Relaxed surfaces of Li2Pd2Be (Pm)

Miller indices refer to the conventional cell with roughly a = 6.5 Å, b = 2.8 Å, c = 7.0 Å, beta = 95.7°. A slab's termination, or an adsorbate's site, needn't be the most stable one. Unless it was free, the lattice is the bulk crystal's, which may come from another functional.

A (10-1) slab (6 Be, 12 Li and 12 Pd atoms), relaxed in r2SCAN with the first 12 atoms held:
30
Lattice="2.8206 0 0 0 9.0647 0 0 0 28.8673" pbc="T T F"
Li 0 2.097 11.785
Pd 1.41 6.719 12.111
Li 0 8.826 12.804
Li 1.41 4.188 13.147
Be 0 6.318 13.99
Pd 1.41 1.78 14.091
Pd 1.41 7.946 14.793
Be 0 3.211 15.263
Pd 1.41 5.09 15.467
Li 0 0.729 15.892
Li 0 6.991 16.756
Pd 1.41 2.548 17.082
Pd 1.41 1.542 7.391
Li 0 4.016 7.744
Li 0 8.25 7.984
Be 0 1.529 9.11
Pd 1.41 6.072 9.145
Pd 1.41 3.182 9.793
Pd 1.41 0.143 10.346
Be 0 7.379 10.365
Li 0 4.937 10.913
Li 0 4.624 17.808
Li 1.41 9.045 18
Be 0 2.133 18.936
Pd 1.41 6.581 19.154
Pd 1.41 3.744 19.835
Be 0 8.1 19.999
Pd 1.41 0.819 20.292
Li 0 5.562 21.083
Li 0 2.567 21.636

A (001) slab (4 Be, 8 Li and 8 Pd atoms), relaxed in r2SCAN with the first 7 atoms held:
20
Lattice="2.8206 0 0 0 6.4891 0 0 0 26.9289" pbc="T T F"
Be 0 4.396 10.995
Li 1.41 2.148 11.607
Li 0 6.474 12.492
Pd 1.41 4.419 12.845
Li 0 2.448 14.084
Pd 1.41 0.331 14.614
Li 0 4.731 15.219
Li 0 2.948 7.08
Pd 1.41 0.968 7.723
Li 0 5.39 8.364
Be 0 1.433 9.428
Pd 1.41 3.369 9.393
Pd 1.41 6.226 10.375
Pd 1.41 2.694 16.304
Be 0 0.765 16.361
Pd 1.41 5.643 17.382
Be 0 3.786 17.83
Li 1.41 1.458 18.483
Pd 1.41 3.589 19.583
Li 0 5.688 19.661

A (101) slab (6 Be, 12 Li and 12 Pd atoms), relaxed in r2SCAN with the first 12 atoms held:
30
Lattice="2.8206 0 0 0 9.9687 0 0 0 27.7005" pbc="T T F"
Li 0 9.955 11.52
Pd 1.41 4.534 11.66
Li 0 6.804 12.261
Li 1.41 2.155 12.391
Pd 1.41 8.725 13.283
Be 0 4.194 13.519
Pd 1.41 5.961 14.312
Li 0 0.644 14.378
Be 0 7.806 14.848
Pd 1.41 2.922 14.861
Li 0 4.642 16.04
Pd 1.41 9.19 16.181
Pd 1.41 9.761 7.314
Li 0 2.086 7.643
Li 1.41 7.279 7.821
Pd 1.41 4.133 8.724
Be 0 9.461 9.02
Pd 1.41 1.346 9.788
Li 0 5.95 9.866
Be 0 3.193 10.253
Pd 1.41 8.192 10.355
Li 0 1.602 16.765
Li 1.41 6.747 17.007
Pd 1.41 3.569 17.947
Be 0 8.9 18.003
Pd 1.41 0.681 18.779
Be 0 2.405 19.215
Li 0 5.363 19.314
Pd 1.41 7.739 19.332
Li 0 9.552 20.606

A (103) slab (10 Be, 20 Li and 20 Pd atoms), relaxed in r2SCAN with the first 27 atoms held:
50
Lattice="2.8206 0 0 0 21.2944 0 0 0 27.0841" pbc="T T F"
Be 0 8.477 11.173
Li 1.41 2.318 11.348
Li 0 12.607 11.372
Be 0 4.643 11.503
Pd 1.41 6.579 11.471
Pd 1.41 14.779 11.482
Li 0 21.279 11.479
Li 0 16.954 11.672
Pd 1.41 10.296 11.792
Pd 1.41 4.061 13.258
Be 0 14.612 13.289
Li 1.41 8.452 13.464
Li 0 18.741 13.489
Li 0 6.119 13.596
Be 0 10.777 13.619
Pd 1.41 12.714 13.588
Pd 1.41 20.914 13.598
Li 0 1.794 13.788
Pd 1.41 16.43 13.908
Pd 1.41 10.195 15.375
Be 0 20.746 15.406
Li 0 3.581 15.605
Li 1.41 14.587 15.58
Pd 1.41 5.753 15.714
Li 0 12.253 15.712
Be 0 16.912 15.735
Pd 1.41 18.848 15.704
Li 0 21.197 7.134
Pd 1.41 2.192 7.31
Li 0 4.289 7.335
Pd 1.41 19.047 7.836
Be 0 2.205 9.071
Li 0 6.355 9.28
Li 1.41 17.019 9.301
Pd 1.41 0.282 9.389
Pd 1.41 8.552 9.397
Li 0 10.628 9.436
Be 0 19.59 9.474
Pd 1.41 4.098 9.653
Pd 1.41 19.153 11.235
Pd 1.41 1.283 15.96
Li 0 7.985 16.188
Pd 1.41 16.187 17.343
Be 0 5.389 17.4
Li 1.41 20.746 17.671
Be 0 1.771 17.756
Pd 1.41 3.67 17.818
Li 0 18.209 17.915
Pd 1.41 1.27 19.421
Li 0 3.445 19.916

A (001) slab (12 Be, 24 Li and 24 Pd atoms), relaxed in r2SCAN with the first 21 atoms held:
60
Lattice="2.8206 0 0 0 19.4674 0 0 0 26.9289" pbc="T T F"
Be 0 4.396 10.995
Be 0 10.886 10.995
Be 0 17.375 10.995
Li 1.41 2.148 11.607
Li 1.41 8.637 11.607
Li 1.41 15.126 11.607
Li 0 6.474 12.492
Li 0 12.963 12.492
Li 0 19.452 12.492
Pd 1.41 4.419 12.845
Pd 1.41 10.908 12.845
Pd 1.41 17.397 12.845
Li 0 2.448 14.084
Li 0 8.937 14.084
Li 0 15.426 14.084
Pd 1.41 0.331 14.614
Pd 1.41 6.82 14.614
Pd 1.41 13.309 14.614
Li 0 4.731 15.219
Li 0 11.22 15.219
Li 0 17.709 15.219
Li 0 2.953 7.078
Li 0 9.442 7.078
Li 0 15.932 7.078
Pd 1.41 0.972 7.72
Pd 1.41 7.461 7.72
Pd 1.41 13.95 7.72
Li 0 5.392 8.36
Li 0 11.881 8.36
Li 0 18.371 8.36
Be 0 1.437 9.425
Pd 1.41 3.373 9.39
Be 0 7.926 9.425
Pd 1.41 9.862 9.39
Be 0 14.415 9.425
Pd 1.41 16.351 9.39
Pd 1.41 6.229 10.369
Pd 1.41 12.718 10.369
Pd 1.41 19.207 10.369
Be 0 0.777 16.295
Be 0 7.266 16.295
Be 0 13.755 16.295
Pd 1.41 2.647 16.441
Pd 1.41 9.136 16.441
Pd 1.41 15.625 16.441
Pd 1.41 5.878 17.517
Pd 1.41 12.367 17.517
Pd 1.41 18.856 17.517
Be 0 4.009 17.738
Be 0 10.498 17.738
Be 0 16.987 17.738
Li 0 1.57 18.574
Li 0 8.059 18.574
Li 0 14.548 18.574
Pd 1.41 3.564 19.43
Pd 1.41 10.053 19.43
Pd 1.41 16.542 19.43
Li 0 5.63 19.839
Li 0 12.119 19.839
Li 0 18.608 19.839

A (10-1) slab (4 Be, 8 Li and 8 Pd atoms), relaxed in RPBE with the first 7 atoms held:
20
Lattice="2.8678 0 0 0 9.2622 0 0 0 24.0785" pbc="T T F"
Be 0 7.549 10.367
Pd 1.434 0.191 10.543
Li 0 5.006 10.97
Li 0 2.143 11.868
Pd 1.434 6.856 12.211
Li 0 9.018 12.916
Li 1.434 4.289 13.252
Pd 1.434 1.72 7.338
Li 0 4.096 7.833
Li 1.434 8.485 8.06
Be 0 1.463 9.102
Pd 1.434 6.144 9.193
Pd 1.434 3.149 9.873
Be 0 6.481 14.114
Pd 1.434 1.809 14.348
Pd 1.434 8.116 15.006
Be 0 3.336 15.232
Pd 1.434 5.152 15.547
Li 0 0.711 16.256
Li 0 6.977 16.851

A (10-1) slab with H added as an adsorbate (8 Be, 1 H, 16 Li and 16 Pd atoms), relaxed in RPBE with the first 26 atoms held:
41
Lattice="5.7356 0 0 0 9.2622 0 0 0 24.0785" pbc="T T F"
Li 0 6.977 5.977
Li 2.868 6.977 5.977
Li 0 0.711 6.572
Li 2.868 0.711 6.572
Pd 1.434 5.152 7.281
Pd 4.302 5.152 7.281
Be 0 3.336 7.596
Be 2.868 3.336 7.596
Pd 1.434 8.116 7.823
Pd 4.302 8.116 7.823
Pd 1.434 1.809 8.481
Pd 4.302 1.809 8.481
Be 0 6.481 8.714
Be 2.868 6.481 8.714
Li 1.434 4.289 9.576
Li 4.302 4.289 9.576
Li 0 9.018 9.913
Li 2.868 9.018 9.913
Pd 1.434 6.856 10.618
Pd 4.302 6.856 10.618
Li 0 2.143 10.961
Li 2.868 2.143 10.961
Li 0 5.006 11.859
Li 2.868 5.006 11.859
Pd 1.434 0.191 12.286
Pd 4.302 0.191 12.286
Be 0 7.595 12.338
Be 2.868 7.599 12.325
Pd 1.429 3.186 12.923
Pd 4.306 3.186 12.923
Be 0 1.523 13.638
Be 2.868 1.527 13.632
Pd 1.444 6.309 13.667
Pd 4.292 6.309 13.667
H 2.868 6.297 14.792
Li 0 8.478 14.766
Li 2.868 8.467 14.762
Li 2.868 4.188 14.91
Li 0 4.109 14.956
Pd 1.435 1.601 15.39
Pd 4.301 1.601 15.39

A (10-1) slab with H added as an adsorbate (8 Be, 1 H, 16 Li and 16 Pd atoms), relaxed in RPBE with the first 26 atoms held:
41
Lattice="5.7356 0 0 0 9.2622 0 0 0 24.0785" pbc="T T F"
Pd 1.434 1.72 6.088
Pd 4.302 1.72 6.088
Li 0 4.096 6.583
Li 2.868 4.096 6.583
Li 1.434 8.485 6.81
Li 4.302 8.485 6.81
Be 0 1.463 7.852
Be 2.868 1.463 7.852
Pd 1.434 6.144 7.943
Pd 4.302 6.144 7.943
Pd 1.434 3.149 8.623
Pd 4.302 3.149 8.623
Be 0 7.549 9.117
Be 2.868 7.549 9.117
Pd 1.434 0.191 9.293
Pd 4.302 0.191 9.293
Li 0 5.006 9.72
Li 2.868 5.006 9.72
Li 0 2.143 10.618
Li 2.868 2.143 10.618
Pd 1.434 6.856 10.961
Pd 4.302 6.856 10.961
Li 0 9.018 11.666
Li 2.868 9.018 11.666
Li 1.434 4.289 12.002
Li 4.302 4.289 12.002
Be 0.005 6.438 12.852
Be 2.863 6.438 12.852
Pd 4.302 1.755 13.066
Pd 1.434 1.868 13.073
Pd 4.302 8.093 13.695
Pd 1.434 8.087 13.785
Be 2.956 3.322 13.978
Be 5.649 3.322 13.978
Pd 1.435 5.081 14.298
Pd 4.302 5.178 14.305
Li 0.024 0.683 14.974
Li 2.845 0.683 14.974
H 1.434 8.55 15.509
Li 0.016 6.996 15.587
Li 2.853 6.996 15.587

A (10-1) slab (8 Be, 16 Li and 16 Pd atoms), relaxed in RPBE with the first 26 atoms held:
40
Lattice="5.7356 0 0 0 9.2622 0 0 0 24.0785" pbc="T T F"
Li 0 6.977 5.977
Li 2.868 6.977 5.977
Li 0 0.711 6.572
Li 2.868 0.711 6.572
Pd 1.434 5.152 7.281
Pd 4.302 5.152 7.281
Be 0 3.336 7.596
Be 2.868 3.336 7.596
Pd 1.434 8.116 7.823
Pd 4.302 8.116 7.823
Pd 1.434 1.809 8.481
Pd 4.302 1.809 8.481
Be 0 6.481 8.714
Be 2.868 6.481 8.714
Li 1.434 4.289 9.576
Li 4.302 4.289 9.576
Li 0 9.018 9.913
Li 2.868 9.018 9.913
Pd 1.434 6.856 10.618
Pd 4.302 6.856 10.618
Li 0 2.143 10.961
Li 2.868 2.143 10.961
Li 0 5.006 11.859
Li 2.868 5.006 11.859
Pd 1.434 0.191 12.286
Pd 4.302 0.191 12.286
Be 0 7.568 12.368
Be 2.868 7.568 12.368
Pd 1.434 3.202 12.949
Pd 4.301 3.202 12.949
Be 0 1.524 13.626
Be 2.868 1.523 13.627
Pd 1.434 6.265 13.636
Pd 4.302 6.265 13.636
Li 0 8.446 14.766
Li 2.868 8.445 14.767
Li 0 4.098 14.978
Li 2.868 4.101 14.977
Pd 1.434 1.543 15.388
Pd 4.302 1.543 15.388

A (10-1) slab with CO added as an adsorbate (8 Be, 1 C, 16 Li, 1 O and 16 Pd atoms), relaxed in RPBE with the first 26 atoms held:
42
Lattice="5.7356 0 0 0 9.2622 0 0 0 24.0785" pbc="T T F"
Li 0 6.977 5.977
Li 2.868 6.977 5.977
Li 0 0.711 6.572
Li 2.868 0.711 6.572
Pd 1.434 5.152 7.281
Pd 4.302 5.152 7.281
Be 0 3.336 7.596
Be 2.868 3.336 7.596
Pd 1.434 8.116 7.823
Pd 4.302 8.116 7.823
Pd 1.434 1.809 8.481
Pd 4.302 1.809 8.481
Be 0 6.481 8.714
Be 2.868 6.481 8.714
Li 1.434 4.289 9.576
Li 4.302 4.289 9.576
Li 0 9.018 9.913
Li 2.868 9.018 9.913
Pd 1.434 6.856 10.618
Pd 4.302 6.856 10.618
Li 0 2.143 10.961
Li 2.868 2.143 10.961
Li 0 5.006 11.859
Li 2.868 5.006 11.859
Pd 1.434 0.191 12.286
Pd 4.302 0.191 12.286
Be 0 7.56 12.367
Be 2.868 7.562 12.368
Pd 1.43 3.205 12.986
Pd 4.305 3.205 12.986
Be 0 1.516 13.574
Be 2.868 1.532 13.571
Pd 1.433 6.262 13.642
Pd 4.303 6.262 13.642
Li 0 8.418 14.78
Li 2.868 8.404 14.769
Li 0 4.153 14.997
Li 2.868 4.191 14.992
Pd 1.487 1.538 15.423
Pd 4.248 1.538 15.423
C 2.868 1.026 16.873
O 2.868 0.694 18.002

A (10-1) slab with CO added as an adsorbate (8 Be, 1 C, 16 Li, 1 O and 16 Pd atoms), relaxed in RPBE with the first 26 atoms held:
42
Lattice="5.7356 0 0 0 9.2622 0 0 0 24.0785" pbc="T T F"
Li 0 6.977 5.977
Li 2.868 6.977 5.977
Li 0 0.711 6.572
Li 2.868 0.711 6.572
Pd 1.434 5.152 7.281
Pd 4.302 5.152 7.281
Be 0 3.336 7.596
Be 2.868 3.336 7.596
Pd 1.434 8.116 7.823
Pd 4.302 8.116 7.823
Pd 1.434 1.809 8.481
Pd 4.302 1.809 8.481
Be 0 6.481 8.714
Be 2.868 6.481 8.714
Li 1.434 4.289 9.576
Li 4.302 4.289 9.576
Li 0 9.018 9.913
Li 2.868 9.018 9.913
Pd 1.434 6.856 10.618
Pd 4.302 6.856 10.618
Li 0 2.143 10.961
Li 2.868 2.143 10.961
Li 0 5.006 11.859
Li 2.868 5.006 11.859
Pd 1.434 0.191 12.286
Pd 4.302 0.191 12.286
Be 0 7.576 12.443
Be 2.868 7.579 12.465
Pd 1.44 3.175 12.999
Pd 4.295 3.175 12.999
Be 0 1.502 13.61
Pd 1.434 6.149 13.591
Pd 4.302 6.149 13.591
Be 2.868 1.453 13.675
Li 1.403 8.368 14.905
Li 4.333 8.368 14.905
Li 0 4.215 14.997
Li 2.868 4.274 14.998
Pd 1.411 1.763 15.493
Pd 4.325 1.763 15.493
C 0 0.598 16.36
O 0 8.633 16.454
